Relaxed point defects in TeSiAl2 (I-42d)

Each is one defect in a periodic cell, named by the atoms that it adds and removes. Nearby atoms may have rearranged, and its site needn't be the most stable one. Unless it was free, the lattice is the bulk crystal's, which may come from another functional.

One interstitial Si atom (Al24Si13Te12, charge +1, atomic moments summing to 0.4 μB), loosely relaxed in r2SCAN:
49
Lattice="2.979 -8.937 -5.9567 2.979 8.937 -5.9567 8.937 -2.979 5.9567" pbc="T T T"
Te 6.035 -3.007 -8.943
Si 8.909 0.026 -8.919
Al 4.431 -4.668 -7.508
Al 4.62 1.178 -7.505
Al 7.502 -1.258 -7.419
Si 5.884 -5.894 -5.984
Te 9.016 -3.033 -5.956
Te 3.227 2.92 -5.952
Si 6.025 -0.038 -5.95
Al 4.736 -7.433 -4.49
Al 7.129 -4.394 -4.495
Al 4.749 -1.475 -4.473
Al 10.806 -1.523 -4.528
Al 7.214 1.473 -4.467
Al 13.19 -4.534 -4.432
Al 4.875 4.445 -4.44
Te 3.029 -5.921 -3.002
Si 11.985 -2.989 -2.994
Si 5.981 -2.907 -2.957
Te 9.042 -0.008 -3.029
Te 8.915 5.927 -2.965
Te 8.831 -5.832 -2.887
Te 3.002 -0.028 -2.926
Si 6.003 2.916 -2.943
Al 10.425 -10.177 -1.559
Al 7.413 -7.71 -1.46
Al 4.508 -4.168 -1.49
Al 10.434 -4.077 -1.472
Al 1.482 -1.775 -1.457
Al 10.564 1.688 -1.47
Al 4.402 1.824 -1.486
Al 7.499 4.106 -1.47
Al 7.42 -1.626 -1.449
Si 8.988 -8.906 -0.047
Te 5.966 -5.934 0.022
Te 11.899 -5.897 -0.025
Si 2.997 -2.984 -0.004
Si 8.924 -2.878 0.037
Te 5.751 0.053 0.056
Si 8.978 2.867 0.053
Si 8.944 0.158 0.189
Al 10.188 -7.429 1.475
Al 7.724 -4.435 1.508
Al 4.115 -1.508 1.541
Al 10.343 -1.516 1.509
Al 7.445 1.603 1.579
Si 8.911 0.043 2.86
Si 8.967 -5.941 2.965
Te 8.926 -2.982 5.936

One interstitial Si atom (Al24Si13Te12, charge -1, atomic moments summing to 0.4 μB), relaxed in r2SCAN:
49
Lattice="2.979 -8.937 -5.9567 2.979 8.937 -5.9567 8.937 -2.979 5.9567" pbc="T T T"
Te 5.951 -2.9 -8.972
Te 5.977 3.007 -8.829
Al 4.532 -4.71 -7.474
Al 7.498 -1.196 -7.495
Al 4.434 1.223 -7.397
Si 6.03 0.021 -5.997
Si 11.829 -0.049 -5.952
Si 5.947 -5.971 -5.946
Te 3.036 -3.003 -5.939
Te 8.92 -2.972 -5.923
Te 2.969 2.972 -5.879
Si 6.029 5.921 -5.911
Si 14.385 -2.412 -5.338
Al 4.59 -7.453 -4.529
Al 4.88 -1.499 -4.516
Al 7.183 1.519 -4.455
Al 7.185 -4.506 -4.443
Al 13.063 -4.259 -4.414
Al 10.662 -1.492 -4.367
Al 4.713 4.493 -4.445
Te 3.163 -0.022 -3.064
Si 11.995 2.747 -3.115
Si 5.933 -8.85 -3.031
Si 5.955 3.012 -2.965
Te 8.762 6.063 -3.003
Te 8.961 -5.965 -2.932
Si 6 -2.994 -2.95
Te 8.921 0.038 -2.913
Si 11.772 -2.985 -2.805
Al 1.94 -2.116 -1.861
Al 7.416 -7.705 -1.487
Al 4.502 1.78 -1.459
Al 7.443 4.244 -1.475
Al 10.429 -10.148 -1.425
Al 4.547 -4.203 -1.402
Al 7.468 -1.761 -1.436
Al 10.492 1.805 -1.43
Al 10.341 -4.218 -1.324
Te 5.995 0.031 0.02
Si 8.983 3.079 0.022
Te 6.013 -5.946 0.062
Si 8.885 -2.975 0.139
Al 10.269 -7.618 1.389
Al 4.144 -1.386 1.45
Al 7.788 1.543 1.492
Al 10.142 -1.523 1.616
Al 7.726 -4.418 1.696
Si 8.929 0.036 3.027
Te 8.738 -3.735 4.433

One interstitial Si atom (Al24Si13Te12, charge -3, atomic moments summing to 0.3 μB), loosely relaxed in r2SCAN:
49
Lattice="2.979 -8.937 -5.9567 2.979 8.937 -5.9567 8.937 -2.979 5.9567" pbc="T T T"
Te 6.05 -3.111 -8.913
Si 8.938 -0.077 -8.875
Te 6.004 2.897 -8.92
Al 4.507 -4.771 -7.406
Al 7.472 -1.341 -7.374
Al 4.517 1.06 -7.423
Te 8.892 -3.102 -5.96
Te 3.024 -2.992 -5.965
Si 5.981 -0.126 -5.958
Te 3.263 2.9 -6.042
Si 5.955 -6.034 -5.904
Si 11.876 -0.112 -5.899
Si 6.011 5.929 -5.894
Te 8.947 2.981 -5.826
Si 10.887 -5.299 -5.505
Al 13.064 -4.79 -4.499
Al 10.685 -1.719 -4.495
Al 7.13 1.383 -4.461
Al 4.738 -7.56 -4.445
Al 7.139 -4.472 -4.422
Al 4.674 -1.452 -4.372
Al 4.863 4.345 -4.447
Te 8.97 -0.149 -3.118
Si 12.025 -3.141 -3.015
Si 5.901 -2.987 -2.961
Te 2.958 0.042 -2.943
Si 6.004 2.867 -2.926
Te 8.747 -5.919 -2.704
Al 10.292 2.006 -2.113
Al 8.162 3.411 -1.943
Al 10.447 -4.109 -1.451
Al 1.615 -1.782 -1.498
Al 7.43 -1.766 -1.525
Al 4.478 1.7 -1.452
Al 10.418 -10.245 -1.404
Al 4.494 -4.239 -1.436
Al 7.363 -7.768 -1.347
Si 9.032 -2.73 -0.018
Te 11.877 5.783 0.029
Te 5.974 -0.007 0.066
Si 9.681 1.894 0.191
Al 9.783 -0.576 0.979
Al 10.237 -7.539 1.43
Al 7.888 -4.311 1.437
Al 4.272 -1.529 1.555
Al 7.585 1.578 1.697
Si 9.174 -5.882 2.79
Te 6.037 -3.042 2.994
Si 8.845 0.037 3.127

One interstitial Al atom (Al25Si12Te12, charge +3), relaxed in r2SCAN:
49
Lattice="2.979 -8.937 -5.9567 2.979 8.937 -5.9567 8.937 -2.979 5.9567" pbc="T T T"
Te 5.979 -2.972 -8.919
Al 4.629 1.101 -7.578
Al 4.42 -4.71 -7.354
Al 7.595 -1.115 -7.331
Si 5.956 -5.963 -5.975
Te 8.988 -2.999 -5.937
Si 5.974 -0.017 -5.922
Te 3.029 2.967 -5.949
Al 4.737 -7.42 -4.457
Al 7.138 -4.437 -4.491
Al 13.156 -4.384 -4.46
Al 4.722 -1.493 -4.458
Al 10.744 -1.465 -4.493
Al 7.232 1.489 -4.48
Al 4.875 4.473 -4.45
Si 5.977 -8.922 -3.007
Te 2.997 -5.942 -2.987
Te 8.882 -5.905 -2.961
Si 5.939 -2.971 -2.986
Si 11.889 -2.968 -2.976
Te 2.968 0.009 -2.973
Te 8.95 -0.025 -2.995
Si 6.005 2.925 -2.954
Al 10.427 1.724 -1.569
Al 7.439 -7.706 -1.496
Al 4.497 -4.207 -1.479
Al 10.428 -4.192 -1.47
Al 1.505 -1.767 -1.488
Al 7.445 -1.767 -1.523
Al 4.454 1.757 -1.496
Al 7.45 4.247 -1.53
Al 10.401 -10.209 -1.433
Si 8.956 -8.891 -0.021
Te 5.973 -5.964 -0.001
Te 11.882 -5.941 0.024
Si 3.008 -2.968 -0.017
Si 8.902 -2.984 -0.022
Te 0.027 0.002 -0.009
Te 5.924 -0.031 -0.038
Si 8.928 2.942 0.044
Al 10.15 -7.448 1.517
Al 7.725 -4.49 1.474
Al 10.158 -1.574 1.474
Al 4.198 -1.503 1.5
Al 7.465 1.501 1.493
Al 10.229 1.47 1.494
Si 8.891 0.029 2.94
Si 8.944 -5.939 2.987
Te 5.994 -2.981 2.975

One interstitial Al atom (Al25Si12Te12, charge +1), relaxed in r2SCAN:
49
Lattice="2.979 -8.937 -5.9567 2.979 8.937 -5.9567 8.937 -2.979 5.9567" pbc="T T T"
Te 5.987 -2.988 -8.939
Al 4.459 -4.713 -7.466
Al 4.526 1.186 -7.494
Al 7.477 -1.23 -7.446
Si 5.931 -5.945 -5.972
Te 8.969 -3.004 -5.964
Si 5.994 -0.002 -5.97
Te 3.057 2.933 -5.948
Si 5.978 5.951 -5.928
Al 4.748 -7.438 -4.463
Al 13.162 -4.508 -4.472
Al 7.146 -4.433 -4.499
Al 4.762 -1.49 -4.502
Al 10.76 -1.517 -4.521
Al 7.181 1.505 -4.478
Al 4.782 4.467 -4.434
Si 5.964 -8.919 -2.969
Te 3.001 -5.937 -2.981
Si 5.931 -2.976 -3.001
Si 11.941 -3 -3.008
Te 9 0.007 -3.04
Si 5.981 2.959 -2.962
Te 8.832 -5.845 -2.883
Te 3.079 -0.06 -2.894
Te 8.958 5.961 -2.948
Al 10.536 1.828 -1.565
Al 10.456 -10.14 -1.487
Al 4.476 -4.189 -1.476
Al 10.432 -4.118 -1.473
Al 7.416 -1.747 -1.542
Al 4.484 1.797 -1.456
Al 7.479 4.172 -1.491
Al 7.415 -7.711 -1.444
Al 1.513 -1.764 -1.438
Si 8.964 -8.909 -0.013
Te 5.965 -5.929 0.029
Te 11.916 -5.926 -0.033
Si 8.951 -2.87 0.013
Te 0.012 0 0.001
Si 8.956 2.906 0
Te 5.921 0.043 0.06
Al 8.975 0.055 0.055
Al 10.199 -7.432 1.471
Al 7.729 -4.404 1.48
Al 4.191 -1.502 1.54
Al 10.275 -1.601 1.663
Al 7.591 1.655 1.657
Si 9.023 -5.881 2.92
Si 8.931 0.028 2.927

One interstitial Al atom (Al25Si12Te12, charge +2, atomic moments summing to 0.4 μB), loosely relaxed in r2SCAN:
49
Lattice="2.979 -8.937 -5.9567 2.979 8.937 -5.9567 8.937 -2.979 5.9567" pbc="T T T"
Te 6.003 -2.984 -8.935
Al 4.466 -4.678 -7.474
Al 4.543 1.168 -7.511
Al 7.502 -1.228 -7.449
Si 5.91 -5.939 -5.969
Te 8.98 -3.017 -5.966
Si 6.011 -0.006 -5.975
Te 3.051 2.933 -5.958
Si 5.98 5.95 -5.94
Al 4.724 -7.434 -4.462
Al 13.181 -4.544 -4.467
Al 7.153 -4.435 -4.508
Al 4.775 -1.483 -4.502
Al 10.777 -1.526 -4.536
Al 7.188 1.51 -4.488
Al 4.786 4.478 -4.436
Si 5.967 -8.905 -2.981
Te 2.987 -5.931 -2.983
Si 5.935 -2.985 -2.996
Si 11.956 -3.012 -3.029
Te 9 -0.001 -3.046
Si 5.971 2.95 -2.979
Te 8.846 -5.834 -2.865
Te 3.077 -0.06 -2.878
Te 8.93 5.946 -2.939
Al 7.411 -1.726 -1.554
Al 10.528 1.796 -1.577
Al 10.438 -10.169 -1.505
Al 4.473 -4.201 -1.478
Al 10.453 -4.089 -1.471
Al 4.474 1.817 -1.458
Al 7.46 4.137 -1.492
Al 7.418 -7.711 -1.447
Al 1.498 -1.768 -1.432
Si 8.976 -8.905 -0.026
Te 5.977 -5.917 0.025
Te 11.907 -5.909 -0.018
Si 8.968 -2.817 0.029
Si 8.936 2.853 0.016
Te 11.912 5.949 -0.004
Te 5.935 0.049 0.068
Al 8.969 0.053 0.104
Al 10.188 -7.43 1.475
Al 7.703 -4.37 1.49
Al 4.177 -1.513 1.545
Al 10.33 -1.595 1.678
Al 7.558 1.658 1.691
Si 9.002 -5.867 2.916
Si 8.939 0.025 2.92

Te in place of one Al atom (Al23Si12Te13, charge +2, atomic moments summing to 0.5 μB), relaxed in r2SCAN:
48
Lattice="2.979 -8.937 -5.9567 2.979 8.937 -5.9567 8.937 -2.979 5.9567" pbc="T T T"
Te 5.958 -2.994 -8.918
Te 5.735 3.266 -8.68
Al 4.444 -4.735 -7.437
Al 7.409 -1.22 -7.441
Al 4.417 1.246 -7.405
Si 6.102 -5.924 -6.035
Te 8.915 -2.97 -5.972
Si 5.955 0.036 -5.977
Si 11.883 -0.026 -5.977
Te 2.998 -2.988 -5.943
Si 5.931 5.966 -5.923
Te 4.669 -7.459 -4.494
Al 4.771 -1.481 -4.495
Al 10.664 -1.486 -4.462
Al 7.18 1.487 -4.465
Al 4.71 4.452 -4.461
Al 13.103 -4.516 -4.429
Al 7.22 -4.447 -4.397
Te 8.98 -5.934 -2.973
Si 5.967 -2.949 -2.977
Si 11.935 -2.949 -3
Te 3 -0.022 -3.003
Te 8.937 0.009 -2.985
Si 5.959 2.986 -2.994
Si 11.843 2.985 -2.995
Te 8.9 5.956 -3
Si 6.072 -8.998 -2.942
Al 1.569 -1.861 -1.608
Al 10.39 -10.162 -1.529
Al 7.494 -7.607 -1.468
Al 10.482 -4.175 -1.48
Al 7.501 -1.768 -1.509
Al 4.548 1.654 -1.538
Al 10.409 1.744 -1.476
Al 7.423 4.2 -1.49
Al 4.531 -4.114 -1.413
Te 11.818 5.718 -0.21
Te 5.956 -5.948 0.008
Si 8.965 -2.984 -0.009
Te 6.015 -0.016 -0.003
Te 11.872 0.008 0.038
Si 8.917 2.978 -0.014
Al 10.093 -7.398 1.438
Al 4.262 -1.493 1.421
Al 7.706 -4.435 1.466
Al 10.145 -1.502 1.502
Al 7.742 1.493 1.513
Si 8.944 -0.018 2.993

Al in place of one Te atom (Al25Si12Te11, charge +1), relaxed in r2SCAN:
48
Lattice="2.979 -8.937 -5.9567 2.979 8.937 -5.9567 8.937 -2.979 5.9567" pbc="T T T"
Si 8.963 -0.089 -8.859
Te 5.921 2.982 -8.882
Te 5.963 -3.017 -8.809
Al 4.418 -4.813 -7.416
Al 4.462 1.248 -7.371
Al 7.488 -1.283 -7.348
Si 12.005 -0.175 -5.977
Te 8.891 2.956 -6.014
Si 5.808 -6.155 -5.922
Te 8.888 -3.082 -5.854
Si 5.982 0.008 -5.94
Te 2.997 3.028 -5.93
Al 4.745 -1.504 -4.508
Al 7.047 -4.614 -4.408
Al 10.678 -1.537 -4.439
Al 7.169 1.506 -4.439
Al 4.734 4.539 -4.429
Al 4.583 -7.634 -4.312
Al 13.244 -4.377 -4.258
Te 2.977 0.004 -3.057
Te 8.94 -5.994 -2.974
Si 5.916 -2.988 -2.984
Te 8.954 0.028 -2.974
Si 5.95 3.014 -2.951
Si 11.888 -2.939 -2.872
Al 10.458 -10.255 -1.716
Al 1.396 -1.72 -1.708
Al 7.505 -7.794 -1.495
Al 10.396 -4.225 -1.46
Al 4.381 -4.132 -1.5
Al 7.442 -1.753 -1.534
Al 4.427 1.75 -1.507
Al 10.478 1.785 -1.511
Al 7.46 4.26 -1.489
Te 11.909 -5.991 -0.012
Si 8.9 -2.969 -0.022
Si 2.835 -2.842 -0.023
Te 6.011 0.064 -0.046
Si 9.107 3.18 -0.038
Al 10.19 -7.535 1.428
Al 7.66 -4.498 1.394
Al 10.161 -1.477 1.424
Al 4.194 -1.414 1.408
Al 7.809 1.628 1.434
Si 8.898 -6.018 2.827
Te 5.894 -2.989 2.841
Si 8.946 0.039 2.881
Al 8.858 -2.979 5.868

Al in place of one Te atom (Al25Si12Te11, charge +3), relaxed in r2SCAN:
48
Lattice="2.979 -8.937 -5.9567 2.979 8.937 -5.9567 8.937 -2.979 5.9567" pbc="T T T"
Te 5.961 -2.962 -8.902
Si 8.941 0.004 -8.881
Te 5.934 3.031 -8.877
Al 4.435 -4.705 -7.397
Al 7.452 -1.211 -7.395
Al 4.512 1.209 -7.405
Si 5.969 -5.924 -5.975
Te 8.947 -2.979 -5.935
Te 2.974 -2.942 -5.919
Si 5.986 0.008 -5.923
Si 11.969 -0.044 -5.915
Te 3.019 2.973 -5.929
Si 5.938 5.991 -5.912
Al 10.674 -1.481 -4.456
Al 7.196 1.515 -4.465
Al 7.175 -4.445 -4.443
Al 4.76 -1.469 -4.447
Al 4.724 4.488 -4.436
Al 4.96 -7.18 -4.219
Al 12.988 -4.587 -4.234
Te 8.967 -5.932 -2.979
Si 5.961 -2.955 -2.964
Te 2.99 0.036 -2.977
Te 8.937 0.013 -2.983
Si 5.957 2.985 -2.988
Si 11.826 3.037 -2.968
Si 11.907 -2.909 -2.939
Al 1.667 -1.85 -1.649
Al 10.464 -10.251 -1.47
Al 7.523 -7.725 -1.491
Al 4.492 -4.157 -1.466
Al 10.432 -4.185 -1.467
Al 7.46 -1.749 -1.492
Al 10.463 1.631 -1.48
Al 4.49 1.781 -1.474
Al 7.399 4.245 -1.515
Al 10.791 4.72 -1.126
Si 9.003 3.019 -0.065
Te 5.974 -5.973 -0.018
Si 8.953 -2.941 -0.004
Te 6.01 0.062 -0.018
Al 7.663 -4.418 1.402
Al 4.15 -1.314 1.388
Al 10.198 -7.431 1.481
Al 10.167 -1.474 1.489
Al 7.731 1.493 1.565
Te 5.894 -2.944 2.904
Si 8.972 -0.025 3.017

Al in place of one Te atom (Al25Si12Te11, charge -1), relaxed in r2SCAN:
48
Lattice="2.979 -8.937 -5.9567 2.979 8.937 -5.9567 8.937 -2.979 5.9567" pbc="T T T"
Al 5.968 -0.009 -11.652
Te 5.929 -2.997 -8.894
Al 7.465 -1.229 -7.464
Al 4.464 1.206 -7.483
Al 4.504 -4.769 -7.417
Si 5.964 0 -5.986
Si 5.775 6.104 -5.979
Si 5.994 -5.957 -5.908
Te 2.989 -2.993 -5.934
Te 8.953 -2.98 -5.938
Al 4.698 -7.491 -4.515
Al 13.193 -4.43 -4.531
Al 4.749 -1.468 -4.482
Al 7.177 1.498 -4.501
Al 4.686 4.518 -4.473
Al 7.184 -4.464 -4.441
Al 10.75 -1.537 -4.449
Si 11.869 2.944 -3.054
Si 5.94 -2.957 -2.967
Te 2.975 0.026 -3.011
Te 8.948 -0.003 -3.016
Si 5.953 3.002 -3.025
Te 8.902 5.946 -3.019
Si 5.99 -8.902 -2.942
Te 8.949 -5.975 -2.943
Te 3.01 -5.931 -2.93
Si 11.897 -3.052 -2.95
Al 10.648 -10.355 -1.575
Al 1.243 -1.568 -1.586
Al 7.564 -7.824 -1.468
Al 4.368 -4.092 -1.485
Al 7.447 -1.744 -1.498
Al 4.462 1.8 -1.507
Al 10.394 1.787 -1.502
Al 7.438 4.187 -1.498
Al 10.408 -4.195 -1.436
Te 5.939 -5.963 -0.053
Si 9.126 -9.091 0.011
Si 8.902 -2.966 0.019
Te 5.933 0 -0.015
Te 11.916 0.008 -0.045
Si 8.909 2.978 0.012
Al 10.212 -7.497 1.507
Al 7.655 -4.489 1.451
Al 4.135 -1.458 1.482
Al 10.173 -1.46 1.452
Al 7.698 1.49 1.467
Si 8.972 0.027 2.947

Al in place of one Te atom (Al25Si12Te11, charge +2, atomic moments summing to 0.3 μB), loosely relaxed in r2SCAN:
48
Lattice="2.979 -8.937 -5.9567 2.979 8.937 -5.9567 8.937 -2.979 5.9567" pbc="T T T"
Te 5.969 -3.029 -8.859
Si 8.913 -0.008 -8.888
Te 5.917 3.043 -8.879
Al 4.413 -4.754 -7.389
Al 7.434 -1.225 -7.389
Al 4.479 1.219 -7.413
Si 5.964 -5.942 -5.96
Te 8.95 -2.974 -5.933
Te 2.972 -2.946 -5.919
Si 5.963 0.017 -5.929
Te 2.989 2.988 -5.939
Si 5.959 5.957 -5.926
Al 10.715 -1.482 -4.467
Al 7.192 1.508 -4.464
Al 7.177 -4.443 -4.447
Al 4.745 -1.461 -4.441
Al 4.732 4.472 -4.44
Al 13.186 -4.534 -4.301
Al 4.932 -7.192 -4.207
Te 8.963 -5.931 -2.981
Si 5.963 -2.95 -2.966
Si 11.94 -2.953 -2.973
Te 2.964 0.022 -2.957
Te 8.948 0.004 -2.994
Si 5.952 2.973 -2.981
Si 11.782 3.084 -2.96
Al 1.652 -1.89 -1.61
Al 10.453 -10.371 -1.5
Al 7.52 -7.75 -1.496
Al 4.508 -4.173 -1.466
Al 10.444 -4.182 -1.484
Al 7.459 -1.737 -1.489
Al 10.42 1.681 -1.483
Al 4.487 1.766 -1.47
Al 7.412 4.269 -1.547
Al 10.946 4.784 -0.94
Si 8.998 3.082 -0.07
Si 9.023 -8.985 0.013
Te 5.981 -5.986 -0.018
Si 8.954 -2.945 -0.015
Te 6.016 0.075 -0.007
Al 7.623 -4.373 1.42
Al 4.137 -1.331 1.376
Al 10.165 -7.403 1.495
Al 10.148 -1.469 1.495
Al 7.779 1.551 1.553
Te 5.81 -2.896 2.836
Si 8.925 -0.036 3.017

Te in place of one Si atom (Al48Si23Te25, charge +2), relaxed in r2SCAN:
96
Lattice="-8.937 -8.937 -5.9567 8.937 -8.937 -5.9567 5.958 -5.958 11.9134" pbc="T T T"
Al 1.76 -16.393 -10.466
Te 0.025 -14.869 -8.956
Al 1.666 -19.287 -7.622
Al -4.484 -13.112 -7.473
Al 1.493 -13.097 -7.436
Te 3.011 -14.885 -5.976
Si -5.953 -11.913 -5.957
Si 0.005 -11.893 -5.958
Si 5.96 -11.924 -5.968
Te -2.993 -14.873 -5.936
Al 4.788 -19.37 -4.476
Al -1.203 -13.369 -4.473
Al -4.71 -10.431 -4.49
Al 1.224 -10.413 -4.467
Al 7.188 -10.423 -4.513
Al -1.209 -7.453 -4.469
Al 4.719 -7.441 -4.48
Al 4.764 -13.388 -4.446
Al 1.413 -16.218 -4.292
Te 3.01 -17.9 -2.956
Si 5.965 -14.904 -2.982
Te -2.968 -11.914 -2.979
Te 2.978 -11.917 -2.978
Te 8.922 -11.946 -3.001
Si 5.926 -8.981 -3.012
Si -5.914 -8.901 -3.01
Si 0.005 -8.937 -2.981
Te -2.968 -5.96 -2.984
Te 2.979 -5.96 -2.979
Si -0.035 -14.861 -2.946
Al 7.281 -7.53 -1.667
Al 4.465 -22.067 -1.498
Al 4.497 -16.1 -1.462
Al 1.498 -13.658 -1.468
Al 7.455 -13.719 -1.479
Al -1.467 -10.16 -1.492
Al 4.431 -10.148 -1.489
Al -4.416 -7.729 -1.493
Al 1.485 -7.717 -1.496
Al -1.482 -4.202 -1.495
Al -1.479 -16.124 -1.447
Te 0.006 -17.876 0.019
Te 5.965 -17.878 -0.001
Si 2.981 -14.898 -0.001
Si 8.942 -14.925 0.001
Te 0.002 -11.92 0.008
Te 5.935 -11.936 -0.023
Si -2.949 -8.942 0.001
Si 2.957 -8.943 -0.001
Te 8.94 -8.943 0
Te 0.003 -5.96 -0.006
Al 4.181 -19.337 1.468
Al 1.769 -16.376 1.498
Al 7.716 -16.397 1.498
Al 10.15 -13.453 1.491
Al -1.75 -13.411 1.495
Al 4.179 -13.428 1.515
Al 1.758 -10.435 1.496
Al -1.739 -7.452 1.492
Al 4.161 -7.456 1.478
Al 1.783 -4.497 1.457
Al 7.53 -10.602 1.664
Si 2.987 -17.865 2.979
Si 8.946 -17.88 2.978
Te 0.007 -14.9 2.979
Te 5.964 -14.9 2.977
Te 11.925 -14.901 2.98
Si 8.98 -11.955 3.01
Si -2.97 -11.925 2.983
Si 2.979 -11.917 2.983
Te 0.007 -8.942 2.979
Te 5.936 -8.92 2.999
Si 2.977 -5.963 2.981
Al 4.497 -4.765 4.443
Al 10.43 -16.657 4.463
Al 4.469 -16.645 4.464
Al 7.437 -13.152 4.481
Al 1.49 -13.138 4.464
Al -1.481 -10.7 4.463
Al 4.449 -10.722 4.496
Al 10.421 -10.693 4.51
Al 1.497 -7.197 4.465
Te -2.976 -14.894 5.937
Te 2.988 -14.889 5.949
Te 8.941 -14.898 5.95
Si 0.008 -11.913 5.951
Si 5.966 -11.92 5.962
Si 11.924 -11.924 5.963
Te 2.98 -8.945 5.963
Si 5.96 -5.959 5.968
Te 3 -3.011 5.977
Al 1.221 -10.434 7.448
Al 4.744 -7.458 7.446
Al 7.17 -10.431 7.454
Si 5.961 -8.939 8.937
Al 7.458 -7.727 10.412

Si in place of one Te atom (Al48Si25Te23, charge -2), relaxed in r2SCAN:
96
Lattice="-8.937 -8.937 -5.9567 8.937 -8.937 -5.9567 5.958 -5.958 11.9134" pbc="T T T"
Al 1.594 -16.559 -10.603
Te 0.013 -14.904 -8.953
Al 1.495 -19.088 -7.485
Al 1.467 -13.146 -7.466
Al -4.495 -13.102 -7.437
Te 2.978 -20.848 -5.957
Si -0.001 -17.868 -5.981
Te -2.984 -14.886 -5.965
Te 2.98 -14.886 -5.961
Si 0 -11.913 -5.957
Te -2.993 -8.936 -5.957
Si 5.985 -11.866 -5.922
Al 7.344 -10.242 -4.647
Al 4.76 -19.377 -4.456
Al 1.214 -16.385 -4.479
Al -1.227 -13.4 -4.468
Al 4.765 -13.384 -4.483
Al -4.797 -10.43 -4.467
Al 1.221 -10.412 -4.478
Al -1.232 -7.443 -4.472
Al 4.789 -7.429 -4.462
Te 2.982 -17.871 -2.98
Si -0.004 -14.894 -2.981
Si 5.96 -14.888 -2.978
Te -2.988 -11.91 -2.978
Te 2.982 -11.908 -2.982
Te 8.928 -11.897 -3.001
Si 5.985 -8.973 -3.017
Si -5.987 -8.891 -3.013
Si -0.001 -8.928 -2.979
Te -2.979 -5.951 -2.972
Te 2.982 -5.954 -2.979
Al -1.493 -16.102 -1.475
Al 4.476 -16.112 -1.485
Al 1.488 -13.67 -1.492
Al 7.475 -13.659 -1.514
Al -1.492 -10.151 -1.49
Al 4.485 -10.128 -1.508
Al -4.483 -7.734 -1.509
Al 1.486 -7.702 -1.484
Al 7.441 -7.715 -1.531
Al -1.501 -4.14 -1.495
Al 4.65 -22.234 -1.309
Si 5.958 -23.826 0.002
Si 3.025 -20.875 -0.034
Te 0 -17.872 0.003
Te 5.959 -17.88 0.002
Si 2.974 -14.896 0
Si 8.937 -14.888 0
Te -0.002 -11.913 0.008
Te 5.962 -11.911 -0.005
Si -2.985 -8.934 -0.001
Si 2.985 -8.93 -0.005
Te -0.005 -5.94 -0.002
Si 2.931 -2.949 -0.033
Al 4.183 -19.39 1.501
Al 1.741 -16.361 1.511
Al 7.725 -16.392 1.483
Al -1.771 -13.397 1.534
Al 4.191 -13.397 1.485
Al 10.177 -13.425 1.505
Al 1.768 -10.418 1.488
Al 7.735 -10.421 1.48
Al -1.758 -7.438 1.48
Al 4.196 -7.434 1.487
Al 1.772 -4.434 1.498
Si 2.972 -17.87 2.975
Si 8.937 -17.876 2.983
Te -0.019 -14.903 2.996
Te 5.957 -14.89 2.98
Te 11.933 -14.878 3.001
Si -3.022 -11.934 3.017
Si 2.976 -11.913 2.984
Si 8.946 -11.914 2.977
Te -0.002 -8.939 2.977
Te 5.96 -8.933 2.977
Si 2.982 -5.948 2.981
Al 4.453 -16.655 4.474
Al 10.459 -16.666 4.453
Al 1.453 -13.123 4.458
Al 7.457 -13.127 4.475
Al -1.481 -10.745 4.468
Al 4.462 -10.693 4.474
Al 10.447 -10.714 4.481
Al 1.492 -7.172 4.466
Al 4.474 -4.745 4.484
Te 8.952 -14.888 5.953
Si -0.025 -11.957 5.991
Si 5.96 -11.908 5.962
Te 2.975 -8.934 5.961
Si 5.958 -5.957 5.984
Al 1.192 -10.446 7.436
Al 7.159 -10.408 7.468
Al 4.741 -7.451 7.488
Si 6.002 -8.905 8.973
Al 7.266 -7.546 10.604
